Relaxed crystal structures

NaCaAlTeO6 (P312), relaxed in r2SCAN+rVV10:
{"group": "P312", "cell": {"a": 5.06, "c": 5.213}, "sites": [["Ca", "1a", 0, 0, 0], ["Na", "1c", "1/3", "2/3", 0], ["Al", "1d", "1/3", "2/3", 0.5], ["Te", "1f", "2/3", "1/3", 0.5], ["O", "6l", 0.37, -0.0022, 0.2942]]}

NaCa4AlSn3Te4O24 (P312), relaxed in r2SCAN+rVV10:
{"group": "P312", "cell": {"a": 10.411, "c": 5.09}, "sites": [["Ca", "1a", 0, 0, 0], ["Ca", "3j", 0.4949, 0.5051, 0], ["Na", "1e", "2/3", "1/3", 0], ["Al", "1f", "2/3", "1/3", 0.5], ["Sn", "3k", 0.1647, 0.8353, 0.5], ["Te", "1d", "1/3", "2/3", 0.5], ["Te", "3k", 0.8275, 0.1725, 0.5], ["O", "6l", 0.1939, 0.014, 0.2836], ["O", "6l", 0.6847, 0.0103, 0.2856], ["O", "6l", 0.1889, 0.508, 0.2838], ["O", "6l", 0.681, 0.4946, 0.2931]]}

KCa7InSn6Te7O42 (P3), relaxed in r2SCAN+rVV10:
{"group": "P3", "cell": {"a": 13.95, "c": 5.138}, "sites": [["K", "1a", 0, 0, 0.0008], ["In", "1a", 0, 0, 0.5006], ["Ca", "1c", "2/3", "1/3", -0.0052], ["Ca", "3d", 0.254, 0.0509, -0.0006], ["Ca", "3d", 0.38, 0.4764, 0.0019], ["Sn", "3d", 0.2866, 0.8569, 0.5073], ["Sn", "3d", 0.4281, 0.2856, 0.4924], ["Te", "1b", "1/3", "2/3", 0.508], ["Te", "3d", 0.1925, 0.2415, 0.5006], ["Te", "3d", 0.4778, 0.0958, 0.4966], ["O", "3d", 0.0632, 0.1553, 0.294], ["O", "3d", 0.3494, 0.0005, 0.2889], ["O", "3d", 0.6286, 0.8568, 0.2935], ["O", "3d", 0.922, 0.7156, 0.2782], ["O", "3d", 0.2048, 0.5746, 0.2961], ["O", "3d", 0.4915, 0.4305, 0.2808], ["O", "3d", 0.7784, 0.2873, 0.2776], ["O", "3d", 0.8877, 0.0377, 0.7075], ["O", "3d", 0.1791, 0.8866, 0.7221], ["O", "3d", 0.4641, 0.7444, 0.7233], ["O", "3d", 0.7497, 0.6009, 0.708], ["O", "3d", 0.0337, 0.4594, 0.7166], ["O", "3d", 0.3261, 0.3224, 0.7073], ["O", "3d", 0.6096, 0.1775, 0.7047]]}

KCa7GaSn6Te7O42 (P3), relaxed in r2SCAN+rVV10:
{"group": "P3", "cell": {"a": 13.874, "c": 5.145}, "sites": [["K", "1a", 0, 0, 0.0018], ["Ga", "1a", 0, 0, 0.5016], ["Ca", "1c", "2/3", "1/3", -0.0047], ["Ca", "3d", 0.2516, 0.0502, 0.0001], ["Ca", "3d", 0.378, 0.4738, 0.0014], ["Sn", "3d", 0.2853, 0.8569, 0.507], ["Sn", "3d", 0.4262, 0.284, 0.4926], ["Te", "1b", "1/3", "2/3", 0.5031], ["Te", "3d", 0.1873, 0.2349, 0.501], ["Te", "3d", 0.4783, 0.0954, 0.4979], ["O", "3d", 0.0554, 0.145, 0.3064], ["O", "3d", 0.3493, 0.0009, 0.2892], ["O", "3d", 0.6349, 0.8583, 0.2907], ["O", "3d", 0.9214, 0.718, 0.2775], ["O", "3d", 0.2045, 0.5733, 0.292], ["O", "3d", 0.4895, 0.4296, 0.2827], ["O", "3d", 0.7781, 0.2879, 0.28], ["O", "3d", 0.8976, 0.0389, 0.6966], ["O", "3d", 0.1785, 0.8883, 0.7235], ["O", "3d", 0.4647, 0.7464, 0.7183], ["O", "3d", 0.7491, 0.6014, 0.7097], ["O", "3d", 0.0352, 0.4611, 0.7159], ["O", "3d", 0.3211, 0.316, 0.7103], ["O", "3d", 0.6103, 0.1765, 0.7066]]}

KCa7GaSn6Te7O42 (P1), relaxed in r2SCAN+rVV10:
{"group": "P1", "cell": {"a": 13.901, "b": 13.9, "c": 5.168, "alpha": 89.94, "beta": 90.04, "gamma": 120.01}, "sites": [["Ca", "1a", 0.002, 0, 0], ["Ga", "1a", -0.0103, -0.002, 0.4998], ["K", "1a", 0.246, 0.0489, -0.0039], ["Ca", "1a", 0.9423, 0.2047, -0.0006], ["Ca", "1a", 0.786, 0.7413, -0.0056], ["Ca", "1a", 0.6534, 0.3279, -0.0087], ["Ca", "1a", 0.3684, 0.4712, -0.0047], ["Ca", "1a", 0.5147, 0.9043, -0.0015], ["Ca", "1a", 0.0869, 0.6226, -0.0027], ["Sn", "1a", 0.2763, 0.8563, 0.5037], ["Sn", "1a", 0.1339, 0.4296, 0.4994], ["Sn", "1a", 0.5624, 0.7135, 0.4974], ["Sn", "1a", 0.4161, 0.2802, 0.4899], ["Sn", "1a", 0.7102, 0.1409, 0.4934], ["Sn", "1a", 0.8447, 0.5694, 0.4906], ["Te", "1a", 0.3249, 0.6663, 0.4967], ["Te", "1a", 0.1768, 0.2353, 0.4948], ["Te", "1a", 0.7588, 0.9506, 0.4977], ["Te", "1a", 0.0353, 0.8079, 0.5017], ["Te", "1a", 0.4732, 0.094, 0.4966], ["Te", "1a", 0.8955, 0.3823, 0.4926], ["Te", "1a", 0.6051, 0.5188, 0.4932], ["O", "1a", 0.0466, 0.1391, 0.2818], ["O", "1a", 0.8541, 0.9177, 0.285], ["O", "1a", 0.0666, 0.9372, 0.3035], ["O", "1a", 0.3483, 0.997, 0.2921], ["O", "1a", -0.0093, 0.3504, 0.2817], ["O", "1a", 0.6404, 0.6477, 0.2822], ["O", "1a", 0.6306, 0.8589, 0.2835], ["O", "1a", 0.1287, 0.7739, 0.2852], ["O", "1a", 0.2104, 0.3635, 0.2817], ["O", "1a", 0.9065, 0.7162, 0.2864], ["O", "1a", 0.2709, 0.2048, 0.2862], ["O", "1a", 0.7961, 0.0803, 0.2877], ["O", "1a", 0.1961, 0.5736, 0.2856], ["O", "1a", 0.4178, 0.6309, 0.2845], ["O", "1a", 0.3591, 0.7938, 0.2869], ["O", "1a", 0.4777, 0.4267, 0.281], ["O", "1a", 0.5671, 0.0588, 0.2835], ["O", "1a", 0.9295, 0.5099, 0.2796], ["O", "1a", 0.7706, 0.2855, 0.2761], ["O", "1a", 0.7004, 0.4878, 0.2762], ["O", "1a", 0.5042, 0.2208, 0.2761], ["O", "1a", 0.8908, 0.0285, 0.7133], ["O", "1a", 0.9553, 0.8615, 0.7166], ["O", "1a", 0.1197, 0.1021, 0.6979], ["O", "1a", 0.1645, 0.8796, 0.7119], ["O", "1a", 0.0972, 0.2879, 0.7069], ["O", "1a", 0.705, 0.8175, 0.7057], ["O", "1a", 0.4573, 0.7465, 0.7092], ["O", "1a", 0.2449, 0.7167, 0.712], ["O", "1a", 0.2733, 0.5342, 0.7094], ["O", "1a", 0.737, 0.5983, 0.7046], ["O", "1a", 0.4012, 0.1522, 0.7039], ["O", "1a", 0.8468, 0.251, 0.7044], ["O", "1a", 0.0261, 0.4616, 0.7087], ["O", "1a", 0.529, 0.5737, 0.709], ["O", "1a", 0.4194, 0.9628, 0.717], ["O", "1a", 0.3085, 0.3138, 0.7096], ["O", "1a", 0.6804, 0.0032, 0.7105], ["O", "1a", 0.9798, 0.6746, 0.7113], ["O", "1a", 0.6059, 0.1737, 0.7068], ["O", "1a", 0.8123, 0.43, 0.7015], ["O", "1a", 0.5551, 0.3889, 0.7041]]}
